Relaxed structures: amorphous SiO2/HfO2 with an oxide layer of 75% Ti and 25% B

Each slab has the added oxide between SiO2 below and HfO2 above. Learned potentials melted, quenched and relaxed it. DFT then relaxed only its middle, for up to 12 steps.

A slab (B2Hf24O111Si24Ti6), relaxed in r2SCAN:
167
Lattice="10.5 0 0 0 10.5 0 0 0 29" pbc="T T F"
O 7.487 4.775 5.328
O 4.785 4.361 5.437
O 6.222 2.207 5.6
O 2.153 3.563 5.797
O 9.976 4.324 5.761
O 9.567 6.902 5.793
Si 6.265 3.812 5.886
O 1.538 8.068 6.013
O 0.274 1.742 6.087
Si 8.825 5.439 6.09
O 9.984 9.557 6.182
O 6.051 10.086 6.16
O 8.296 1.01 6.253
Si 0.625 3.317 6.331
Si 3.409 4.463 6.32
O 2.889 5.972 6.341
O 4.306 8.141 6.417
Si 10.488 8.053 6.531
Si 6.728 1.001 6.583
Si 9.77 0.587 6.674
Si 2.859 7.511 6.781
Si 5.507 8.925 7.163
O 6.395 3.799 7.506
O 8.242 5.737 7.577
O 6.797 7.999 7.601
O 0.604 3.731 7.885
O 3.838 4.085 7.854
O 6.477 1.127 8.211
O 0.049 7.833 8.182
O 9.853 0.628 8.281
Si 7.15 6.618 8.394
O 2.609 7.785 8.365
Si 5.287 4.387 8.516
O 4.895 9.647 8.481
O 5.663 5.964 8.582
Si 1.285 8.169 9.182
Si 5.896 0.095 9.482
Si 0.791 3.596 9.491
O 1.264 9.76 9.534
Si 0.287 0.565 9.575
O 1.038 2.003 9.804
O 7.763 6.943 9.885
O 5.449 3.674 9.97
O 1.985 4.547 10.089
O 6.294 9.08 10.12
O 9.988 4.198 10.261
O 4.626 0.61 10.485
O 7.164 0.74 10.542
O 1.277 7.148 10.465
O 3.789 6.387 10.728
O 9.773 0.314 10.778
Si 2.222 5.906 10.946
Si 7.165 8.068 10.894
O 7.662 4.221 11.334
Si 8.319 0.115 11.43
Si 6.144 3.749 11.423
Si 9.221 4.497 11.653
O 8.226 8.957 11.759
Si 4.041 0.291 11.918
Si 4.868 6.347 11.907
O 6.161 7.327 11.977
O 2.602 10.038 12.029
O 5.321 4.877 12.261
O 9.443 5.98 12.326
O 5.912 2.52 12.454
O 0.332 8.922 12.525
O 2.069 5.653 12.561
O 9.688 3.362 12.723
O 3.757 1.634 12.809
O 8.482 0.91 12.851
O 0.629 1.146 12.89
O 5.041 9.877 12.9
Si 1.275 10.169 12.95
B 4.781 2.404 13.217
O 4.136 6.945 13.246
Si 9.73 1.85 13.278
Ti 9.993 7.518 13.271
Ti 4.987 8.439 13.96
Ti 2.472 6.47 14.223
O 4.653 3 14.46
O 0.776 7.02 14.464
O 1.577 9.972 14.539
O 8.944 8.324 14.55
O 9.626 2.016 14.896
O 3.354 8.456 14.929
O 6.295 7.85 15.016
B 2.751 9.713 15.156
O 7.162 3.528 15.644
O 3.131 5.641 15.66
Ti 7.736 8.648 15.805
O 3.382 0.12 15.915
O 6.998 10.299 15.921
Ti 5.477 3.184 16.005
Ti 8.991 3.272 15.994
O 10.097 4.662 15.968
O 5.24 1.833 17.263
O 7.971 7.366 17.282
O 8.951 2.04 17.462
O 5.133 4.389 17.465
O 1.53 6.886 17.54
O 1.521 1.651 17.694
O 1.679 4.367 17.743
Hf 3.254 5.778 17.73
O 5.056 6.904 17.676
O 1.461 9.655 17.735
O 8.673 9.837 17.715
Hf 6.736 0.362 17.831
O 8.467 4.651 17.845
Hf 0.006 5.523 17.758
Hf 3.187 0.351 17.866
O 5.041 9.771 17.875
Hf 10.371 0.519 18.118
Hf 6.758 5.866 18.064
O 10.117 7.135 19.104
O 6.893 1.955 19.199
Hf 1.653 3.015 19.206
Hf 5.098 3.085 19.175
Hf 8.6 3.139 19.225
Hf 1.474 8.226 19.152
Hf 4.969 8.286 19.227
Hf 8.518 8.373 19.173
O 3.47 1.887 19.268
O 3.231 7.154 19.34
O 10.306 1.885 19.582
O 3.443 4.434 19.569
O 10.382 4.417 19.569
O 6.82 7.152 19.561
O 3.231 9.646 19.634
O 6.856 9.704 19.608
O 6.716 4.466 19.656
O 10.294 9.653 19.688
O 1.566 3.281 21.307
O 5.068 3.278 21.305
O 8.563 3.28 21.304
O 1.57 8.531 21.311
O 5.064 8.529 21.305
O 8.565 8.529 21.308
O 1.566 0.559 21.503
O 5.064 0.557 21.504
O 8.565 0.556 21.502
O 1.567 5.809 21.502
O 5.066 5.806 21.499
O 8.566 5.808 21.502
Hf 3.316 4.694 21.788
Hf 6.815 4.694 21.788
Hf 10.315 4.696 21.789
Hf 3.315 9.944 21.793
Hf 6.814 9.945 21.79
Hf 10.316 9.946 21.792
Hf 1.566 2.032 22.892
Hf 5.065 2.032 22.892
Hf 8.564 2.032 22.889
Hf 1.568 7.28 22.894
Hf 5.066 7.281 22.89
Hf 8.566 7.281 22.893
O 3.314 0.885 23.319
O 6.816 0.886 23.314
O 10.315 0.887 23.317
O 3.317 3.327 23.264
O 6.816 3.329 23.266
O 10.313 3.328 23.263
O 3.317 6.133 23.314
O 6.816 6.136 23.314
O 10.317 6.135 23.316
O 3.319 8.576 23.27
O 6.813 8.578 23.264
O 10.315 8.577 23.267

A slab (B2Hf24O111Si24Ti6), relaxed in r2SCAN:
167
Lattice="10.5 0 0 0 10.5 0 0 0 29" pbc="T T F"
O 8.751 1.072 5.238
O 0.899 1.515 5.355
O 9.747 3.645 5.446
O 7.981 8.925 5.516
O 6.188 0.344 5.716
O 9.071 6.394 5.722
O 3.649 1.097 5.77
Si 9.928 2.061 5.826
Si 7.746 10.481 5.955
O 7.373 4.471 6.094
Si 8.949 4.845 6.227
Si 2.13 1.106 6.353
Si 8.864 7.868 6.397
O 10.311 8.581 6.476
Si 5.07 1.144 6.568
O 5.533 2.681 6.734
O 1.906 10.106 6.93
Si 6.373 3.944 7.245
O 9.815 1.931 7.455
O 2.064 2.247 7.487
O 8.029 0.079 7.561
O 5.334 5.141 7.586
Si 0.784 9.171 7.613
O 9.45 4.824 7.784
O 8.181 7.773 7.882
O 4.922 0.519 8.068
O 1.421 7.861 8.299
Si 9.256 0.728 8.394
O 7.304 3.575 8.539
O 10.433 10.126 8.625
O 3.167 4.187 8.735
Si 4.35 5.271 8.854
O 3.718 6.763 8.934
Si 2.384 2.801 8.95
Si 8.47 4.585 9.063
O 3.166 9.438 9.342
Si 2.652 7.88 9.372
Si 4.119 0.258 9.451
Si 8.063 7.562 9.47
O 7.844 5.969 9.602
O 3.253 1.617 9.709
O 8.632 1.222 9.754
O 1.191 3.131 10.03
O 6.85 8.496 9.966
O 5.148 4.986 10.246
O 9.245 3.936 10.289
O 9.324 8.005 10.414
O 5.202 10.445 10.649
O 2.171 7.378 10.855
O 4.609 7.935 11.005
Si 10.495 3.338 11.09
Si 5.797 8.991 11.084
Si 8.652 1.166 11.352
O 10.026 1.931 11.779
Si 5.346 5.285 11.825
Si 9.478 8.759 11.85
O 7.339 1.921 11.886
Si 3.395 7.419 11.936
O 8.632 10.147 11.858
O 6.628 6.269 12.068
O 0.455 9.13 12.293
O 0.168 4.309 12.413
O 3.967 5.963 12.422
O 5.669 3.881 12.587
O 6.382 8.805 12.606
O 8.754 7.762 13
O 3.147 8.593 13.011
Si 6.872 2.914 13.071
Si 7.102 7.42 13.123
O 8.154 3.859 13.431
O 1.865 0.745 13.582
Si 9.696 4.234 13.735
Ti 1.672 9.432 13.675
O 1.098 7.356 14.069
O 6.512 2.035 14.369
O 9.48 5.592 14.598
O 6.876 6.811 14.576
Ti 1.651 2.204 14.668
O 10.402 3.113 14.707
O 2.945 3.389 14.843
Ti 9.918 7.439 15.019
O 10.004 9.364 14.972
O 7.622 9.603 15.122
O 2.914 6.171 15.152
B 1.796 6.87 15.169
B 8.902 10.111 15.291
O 2.37 9.376 15.472
Hf 6.675 0.7 15.78
O 8.883 0.897 15.815
O 5.652 4.671 15.919
Hf 7.478 5.462 15.947
O 4.682 0.833 16.182
Hf 3.748 4.683 16.185
O 1.268 1.642 16.29
O 0.992 7.072 16.291
O 8.356 3.662 16.412
O 8.777 7.223 16.44
Ti 9.767 2.567 16.59
Ti 3.541 9.84 16.68
O 4.815 8.639 16.873
O 3.315 3.229 17.607
O 0.291 3.643 17.622
O 3.579 6.155 17.797
O 6.627 0.867 17.868
O 6.979 6.057 17.911
Hf 4.866 1.986 18.142
O 3.174 0.695 18.175
O 10.2 1.237 18.245
O 10.339 6.094 18.278
Hf 1.767 6.909 18.31
Hf 1.588 2.2 18.392
Hf 5.307 7.338 18.445
O 2.513 8.745 18.425
Hf 8.809 7.405 18.494
O 7.152 8.595 18.657
O 5.782 3.482 18.905
O 10.051 8.915 18.962
Ti 10.136 0.073 19.649
Hf 6.662 10.243 19.625
O 8.616 3.776 19.682
Hf 10.379 4.654 19.727
Hf 6.93 4.812 19.728
O 4.946 8.932 19.716
Hf 3.26 9.998 19.799
O 1.34 3.35 19.931
O 4.926 0.967 20.011
O 1.457 0.642 20.079
O 1.462 6.318 20.145
O 5.354 6.26 20.086
O 8.431 0.596 20.157
O 8.47 6.355 20.164
O 3.239 5 21.803
O 6.74 5.002 21.801
O 10.247 5.008 21.806
O 3.241 10.252 21.799
O 6.745 10.251 21.799
O 10.239 10.257 21.801
O 3.242 2.278 21.996
O 6.744 2.278 21.995
O 10.242 2.285 21.992
O 3.242 7.527 21.997
O 6.744 7.528 21.996
O 10.244 7.533 21.995
Hf 1.49 1.167 22.281
Hf 4.992 1.165 22.283
Hf 8.494 1.165 22.285
Hf 1.492 6.415 22.29
Hf 4.992 6.414 22.286
Hf 8.494 6.416 22.285
Hf 3.241 3.749 23.387
Hf 6.743 3.749 23.384
Hf 10.243 3.751 23.387
Hf 3.243 9.001 23.383
Hf 6.744 9.001 23.384
Hf 10.243 9.003 23.385
O 1.49 2.601 23.81
O 4.993 2.601 23.809
O 8.494 2.602 23.812
O 1.492 5.044 23.766
O 4.991 5.042 23.759
O 8.49 5.043 23.756
O 1.492 7.855 23.813
O 4.993 7.852 23.81
O 8.494 7.852 23.812
O 1.491 10.295 23.754
O 4.992 10.293 23.756
O 8.491 10.294 23.759

A slab (B2Hf24O111Si24Ti6), relaxed in r2SCAN:
167
Lattice="10.5 0 0 0 10.5 0 0 0 30" pbc="T T F"
O 8.5 3.417 5.391
O 6.526 1.433 5.91
Si 7.221 2.867 6.311
O 3.839 0.305 6.479
O 5.876 3.805 6.524
Si 9.366 3.855 6.781
Si 5.399 0.698 6.876
O 9.153 5.465 6.933
O 0.466 3.497 7.001
O 6.089 9.77 7.144
O 1.533 9.385 7.33
Si 2.679 0.043 7.627
O 3.312 3.668 7.624
O 8.234 2.994 7.663
O 7.688 7.738 7.721
Si 4.943 3.433 7.834
O 1.906 1.447 7.859
Si 1.785 3.06 7.926
O 5.182 1.82 8.066
Si 8.811 6.591 8.054
O 10.291 7.312 8.246
Si 6.584 8.789 8.311
Si 1.046 8.331 8.509
O 5.242 8.067 8.934
O 5.672 4.279 9.014
O 2.461 7.602 8.953
O 3.459 9.999 8.973
O 8.081 5.749 9.251
O 1.367 3.552 9.422
O 7.314 9.8 9.36
Si 3.756 8.474 9.505
O 0.505 9.265 9.723
Si 6.956 4.748 9.892
O 7.659 3.419 10.441
O 10.014 2.408 10.867
Si 0.624 3.602 10.885
Si 7.62 9.866 10.924
O 10.43 5.061 11.075
O 3.797 8.388 11.123
O 7.753 0.928 11.227
O 6.374 5.532 11.198
Si 8.462 2.353 11.319
Si 0.063 9.056 11.251
O 8.973 9.15 11.374
O 6.426 9.046 11.587
O 0.41 7.545 11.679
Si 10.185 6.21 12.197
O 0.744 10.178 12.168
O 1.448 3.451 12.295
O 8.583 6.326 12.421
Ti 4.984 8.507 12.517
O 3.019 0.976 12.596
Si 7.046 5.912 12.619
O 5.411 2.174 12.942
O 8.318 2.735 12.897
O 6.118 7.092 13.242
Si 1.679 0.345 13.286
Si 4.38 1.026 13.494
O 4.998 10.026 13.453
O 0.334 5.993 13.658
Ti 6.798 2.924 13.832
O 6.792 4.802 13.79
Si 1.199 3.158 13.895
O 0.91 1.569 14.034
O 3.915 7.564 14.053
O 2.109 9.71 14.354
O 10.46 3.92 14.677
O 2.465 3.672 14.75
B 0.007 5.301 14.797
O 4.001 1.244 15.02
Ti 5.27 6.498 14.989
O 6.888 1.827 15.251
O 4.603 4.865 15.354
Ti 2.971 8.513 15.398
O 6.819 7.088 15.849
O 10.306 5.976 15.95
O 7.478 9.712 15.937
Si 3.291 4.179 16.064
O 1.55 7.908 16.328
Si 7.395 0.783 16.392
O 4.232 7.123 16.437
Si 7.443 8.29 16.726
O 4.097 9.408 16.655
O 8.876 1.285 16.763
Hf 3.893 1.055 16.973
O 3.841 2.985 16.973
O 2.408 5.041 17.136
Ti 0.155 7.212 17.253
O 8.927 7.943 17.303
O 2.043 0.559 17.509
O 6.196 0.821 17.539
O 9.17 4.197 17.518
Ti 9.795 2.591 17.689
Si 4.597 8.061 17.734
O 6.233 8.52 17.923
O 0.287 5.965 18.847
O 4.542 6.712 18.817
O 0.842 3.115 18.872
O 0.864 8.419 18.851
O 3.932 8.982 19.033
O 4.094 0.999 19.118
Hf 2.086 4.73 19.107
O 9.004 2.232 19.224
O 7.395 6.391 19.193
O 7.195 3.893 19.285
Hf 1.928 10.188 19.258
O 3.986 3.999 19.353
Hf 8.915 5.036 19.387
Hf 5.831 10.334 19.364
O 10.475 0.215 19.702
Hf 5.685 5.149 19.676
O 7.896 9.901 19.667
B 9.19 10.324 20.381
O 2.336 6.349 20.459
Hf 3.889 2.413 20.648
Hf 0.591 7.479 20.592
Hf 7.58 7.826 20.649
O 2.138 1.175 20.698
O 5.94 1.268 20.71
Hf 0.307 2.124 20.677
Hf 7.542 2.451 20.724
Hf 3.974 7.634 20.68
O 9.25 6.576 20.823
O 5.712 8.993 20.988
O 2.134 3.655 21.069
O 9.28 3.819 21.103
O 5.688 6.488 21.131
O 2.238 8.885 21.093
O 9.409 9.041 21.118
O 5.673 3.72 21.213
O 9.004 0.986 21.268
O 0.479 2.584 22.781
O 3.976 2.576 22.783
O 7.473 2.58 22.785
O 0.477 7.833 22.782
O 3.978 7.828 22.774
O 7.477 7.831 22.778
O 0.476 5.11 22.979
O 3.977 5.102 22.97
O 7.479 5.106 22.973
O 0.479 10.36 22.968
O 3.979 10.355 22.976
O 7.479 10.359 22.971
Hf 2.224 3.991 23.265
Hf 5.727 3.987 23.264
Hf 9.228 3.994 23.266
Hf 2.228 9.242 23.26
Hf 5.729 9.241 23.26
Hf 9.229 9.242 23.261
Hf 0.479 1.327 24.363
Hf 3.978 1.325 24.367
Hf 7.479 1.325 24.366
Hf 0.478 6.58 24.367
Hf 3.978 6.575 24.358
Hf 7.478 6.578 24.361
O 2.224 2.619 24.739
O 5.723 2.62 24.743
O 9.23 2.619 24.736
O 2.23 7.87 24.733
O 5.727 7.87 24.732
O 9.227 7.872 24.734
O 2.226 0.176 24.789
O 5.731 0.178 24.788
O 9.229 0.177 24.789
O 2.23 5.429 24.79
O 5.728 5.429 24.784
O 9.226 5.43 24.795

A slab (B2Hf24O111Si24Ti6), relaxed in r2SCAN:
167
Lattice="10.5 0 0 0 10.5 0 0 0 29" pbc="T T F"
O 1.021 2.878 5.392
O 8.848 3.365 5.372
O 9.662 0.844 5.522
O 8.934 8.699 5.519
O 3.728 3.622 5.557
O 1.872 5.429 5.579
O 8.555 5.945 5.601
O 5.6 1.878 5.86
Si 10.038 2.383 5.912
O 6.349 4.383 5.854
Si 2.183 3.877 5.987
Si 7.954 4.515 6.118
O 3.03 7.819 6.206
Si 5.149 3.364 6.306
Si 9.135 7.288 6.321
Si 8.817 10.15 6.254
O 4.617 9.996 6.374
O 7.244 10.468 6.371
Si 1.817 6.752 6.534
O 0.26 7.228 6.498
Si 5.798 0.552 6.75
Si 4.233 8.568 7.041
O 5.679 7.827 7.236
O 10.024 2.492 7.54
O 2.139 3.711 7.608
O 8.171 4.303 7.733
O 8.223 7.359 7.68
O 9.385 9.998 7.755
O 4.959 3.397 7.933
O 2.187 6.271 8.045
O 5.723 0.973 8.333
Si 6.803 7.678 8.405
Si 9.48 3.697 8.481
O 0.044 4.913 8.584
Si 1.66 4.864 8.64
O 3.749 8.803 8.555
O 1.15 9.013 8.553
Si 10.202 9.527 9.036
Si 5.049 2.265 9.069
O 6.939 9.039 9.294
O 6.425 6.456 9.402
Si 2.489 8.89 9.55
O 3.653 1.877 9.829
O 9.045 2.992 9.861
O 9.341 8.45 9.966
O 10.447 0.253 10.059
O 2.379 4.915 10.111
O 5.989 2.887 10.228
O 2.235 7.574 10.441
Si 7.875 8.866 10.626
O 2.874 10.053 10.63
Si 2.863 6.206 11.028
Si 6.09 6.527 10.988
O 4.472 6.452 11.143
Si 3.601 0.906 11.163
Si 9.051 2.862 11.457
O 6.983 7.825 11.52
O 8.289 10.176 11.504
Si 9.87 0.178 11.571
O 5.224 0.842 11.601
Si 6.022 2.277 11.729
O 6.672 5.307 11.858
O 9.655 4.257 11.954
O 9.971 1.697 12.077
O 7.604 2.508 12.124
O 2.864 1.446 12.505
O 2.195 5.999 12.486
O 0.246 9.728 12.495
O 5.386 3.13 12.947
B 1.276 6.784 13.133
O 10.44 6.432 13.15
Si 9.799 4.958 13.375
Ti 6.512 4.519 13.465
O 1.65 7.948 13.726
Si 0.762 9.286 13.964
O 8.292 5.061 14.091
Ti 2.927 1.267 14.374
O 5.458 5.394 14.523
O 0.019 4.269 14.626
O 1.736 10.398 14.616
O 4.704 0.892 14.821
O 9.93 9.05 14.861
O 2.345 2.488 15.544
O 4.781 7.897 15.559
Ti 6.21 0.851 15.781
O 2.829 5.878 15.787
O 7.019 2.46 15.865
Hf 9.406 5.218 16.049
Ti 4.556 6.091 15.983
Ti 8.701 8.385 16.022
O 7.347 9.783 16.054
O 7.917 6.74 16.291
O 0.028 6.76 16.298
B 4.023 8.394 16.566
O 3.506 9.6 16.752
O 0.341 4.433 17.346
Hf 1.801 2.829 17.473
O 5.568 5.234 17.462
Hf 1.694 6.301 17.468
O 5.91 0.934 17.611
O 0.67 1.063 17.613
O 3.789 7.424 17.605
O 8.291 4.572 17.754
O 9.07 8.726 17.752
Hf 7.287 2.77 17.928
O 8.446 1.141 17.981
O 3.183 1.402 17.991
O 2.843 4.537 18.018
O 1.284 8.247 18.001
O 6.411 8.019 18.127
Hf 2.042 10.119 18.111
Ti 7.042 6.286 18.311
Hf 7.299 9.893 18.306
O 5.76 2.996 19.142
Hf 9.878 4.561 19.32
Hf 4.364 4.671 19.346
O 0.523 6.246 19.293
Hf 4.591 1.24 19.382
Hf 9.964 1.183 19.351
O 0.579 2.919 19.372
Hf 4.729 8.042 19.443
Hf 10.192 8.179 19.383
O 8.498 6.432 19.614
O 5.788 9.95 19.634
O 5.862 6.233 19.72
O 3.314 9.825 19.714
O 0.607 9.998 19.668
O 8.512 2.931 19.767
O 3.353 6.453 19.883
O 8.578 9.862 19.874
O 3.43 2.912 19.967
O 4.469 1.155 21.49
O 9.716 1.152 21.471
O 9.717 4.647 21.475
O 4.467 4.653 21.49
O 4.47 8.148 21.489
O 9.717 8.152 21.473
O 7.188 1.148 21.674
O 1.941 1.151 21.677
O 1.943 4.647 21.68
O 7.188 4.649 21.668
O 7.189 8.148 21.665
O 1.944 8.152 21.679
Hf 3.059 2.898 21.976
Hf 8.306 2.899 21.953
Hf 3.06 6.4 21.973
Hf 8.307 6.398 21.952
Hf 3.057 9.901 21.972
Hf 8.305 9.898 21.951
Hf 0.464 1.148 23.061
Hf 5.724 1.147 23.072
Hf 0.469 4.646 23.062
Hf 5.724 4.648 23.069
Hf 0.468 8.149 23.06
Hf 5.726 8.146 23.067
O 4.43 2.902 23.449
O 9.674 2.898 23.427
O 4.428 6.4 23.449
O 9.675 6.399 23.427
O 4.428 9.901 23.444
O 9.672 9.904 23.426
O 1.616 2.896 23.497
O 6.872 2.899 23.485
O 1.615 6.399 23.489
O 6.873 6.398 23.483
O 1.614 9.899 23.493
O 6.872 9.893 23.486

A slab (B2Hf24O111Si24Ti6), relaxed in r2SCAN:
167
Lattice="10.5 0 0 0 10.5 0 0 0 29" pbc="T T F"
O 0.058 4.29 5.203
O 0.013 8.662 5.195
O 9.067 2.102 5.311
O 8.322 10.027 5.274
O 1.52 6.485 5.446
O 8.272 7.332 5.469
O 2.578 8.879 5.535
O 6.614 1.457 5.593
O 2.605 4.09 5.568
O 8.034 4.657 5.665
Si 9.034 8.709 5.844
Si 8.101 0.973 5.948
Si 9.26 3.594 5.872
Si 1.323 4.971 5.943
Si 1.286 8.006 5.923
O 4.821 10.1 5.958
O 4.25 2.17 6.052
O 4.728 7.453 6.089
Si 5.319 1.043 6.448
O 4.949 4.838 6.391
Si 3.943 8.838 6.385
Si 3.852 3.66 6.48
Si 8.076 6.075 6.472
Si 5.199 6.271 7.095
O 6.773 6.34 7.356
O 9.481 3.463 7.489
O 1.049 8.034 7.536
O 9.126 8.83 7.469
O 8.233 0.871 7.57
O 1.112 4.947 7.571
O 9.29 6.03 7.554
O 5.707 0.946 8.038
O 3.523 3.583 8.04
O 3.565 8.89 7.964
Si 10.117 4.784 8.193
O 4.507 6.543 8.542
Si 10.39 8.672 8.472
Si 7.152 0.854 8.789
O 1.491 1.993 8.817
O 0.247 10.145 9.008
Si 4.053 7.932 9.214
Si 2.717 3.011 9.309
O 10.151 7.666 9.684
O 7.09 10.065 9.744
Si 0.746 0.925 9.822
O 7.507 2.065 9.807
O 10.085 4.683 9.757
O 5.414 8.19 10.082
O 3.695 2.202 10.326
O 2.204 4.185 10.306
O 2.847 7.949 10.28
O 9.998 1.599 10.618
Si 5.904 9.569 10.734
O 4.547 10.411 10.757
O 1.87 0.427 10.898
Si 8.518 2.119 11.076
Si 3.396 0.904 11.24
Si 9.807 7.602 11.243
Si 9.649 4.776 11.301
O 8.564 3.649 11.579
O 9.033 6.23 11.569
O 8.813 8.793 11.605
Si 2.05 4.515 11.886
Ti 2.433 7.625 12.019
O 0.653 7.722 12.123
O 0.466 4.592 12.204
O 2.805 5.904 12.189
O 6.443 9.545 12.259
O 7.954 1.333 12.373
O 3.46 0.983 12.858
Si 7.84 8.978 12.861
O 2.647 3.488 12.97
O 7.365 7.595 13.549
O 3.159 8.406 13.515
O 8.672 9.871 13.935
Ti 2.619 2.074 14.058
Ti 8.054 1.194 14.199
O 5.675 6.207 14.348
B 6.287 7.414 14.352
O 0.908 1.684 14.486
O 8.809 2.737 14.691
O 0.974 9.228 14.75
O 6.389 0.779 15.033
Si 2.531 8.799 14.952
O 5.094 4.177 15.342
O 5.883 8.376 15.27
B 5.722 5.351 15.404
O 3.391 10.137 15.505
Ti 9.93 9.474 15.711
O 3.352 2.218 15.76
Ti 10.337 2.497 15.786
Ti 5.348 10.097 15.852
O 9.002 0.612 15.988
O 8.821 8.155 15.976
O 0.77 3.972 16.094
O 2.685 7.744 16.161
O 6.505 5.713 16.536
O 6.594 2.736 16.997
Hf 4.673 3.249 17.047
O 0.782 1.575 17.234
Hf 2.674 0.832 17.29
Hf 7.427 7.538 17.266
O 6.652 9.589 17.295
O 4.924 0.787 17.36
O 3.715 5.154 17.411
O 0.552 9.218 17.39
Hf 7.479 1.011 17.548
O 8.726 5.865 17.588
O 8.929 2.751 17.651
Hf 1.813 4.409 17.772
Hf 7.594 4.281 17.918
O 1.028 6.228 17.906
Hf 2.07 7.959 18.055
O 3.032 2.569 18.227
O 3.35 9.613 18.241
O 9.089 0.435 18.561
O 5.719 7.632 18.667
O 8.725 8.016 18.735
O 5.747 4.273 18.888
O 0.266 4.054 19.009
Hf 10.333 2.042 19.084
Hf 5.229 9.663 19.136
Hf 4.503 5.892 19.181
Hf 9.88 6.147 19.274
Hf 10.08 9.419 19.301
O 6.622 0.669 19.436
O 1.135 0.38 19.583
O 2.903 4.745 19.749
O 8.18 4.651 19.829
O 3.2 7.379 19.78
O 0.712 7.833 19.785
O 8.952 1.925 20.651
O 4.033 10.227 20.778
O 0.979 2.428 20.887
O 0.619 5.677 21.017
O 8.909 6.763 21.033
O 5.492 5.977 21.149
O 9.081 9.593 21.089
O 6.396 9.351 21.23
Hf 2.285 0.8 21.43
Hf 2 4.146 21.395
Hf 6.984 4.458 21.416
Hf 7.426 0.697 21.498
O 6.289 2.536 21.57
Hf 1.891 7.407 21.652
O 1.433 9.376 21.767
O 3.312 2.696 21.922
Hf 7.563 7.88 22.178
Hf 9.983 2.382 22.34
O 2.928 5.602 22.401
O 8.617 3.877 22.462
Hf 9.772 5.689 22.558
Hf 4.771 9.517 22.633
Hf 10.156 9.66 22.799
O 7.494 5.953 22.864
O 3.475 7.93 22.859
O 8.806 0.838 23.006
O 0.804 0.932 22.951
Hf 4.898 2.287 23.003
O 0.579 4.07 22.983
Hf 4.782 6.19 22.964
O 0.355 7.349 23.044
O 6.09 0.597 23.124
O 3.576 0.579 23.163
O 5.86 7.903 23.397
O 5.229 4.237 23.478
O 8.622 8.638 23.57
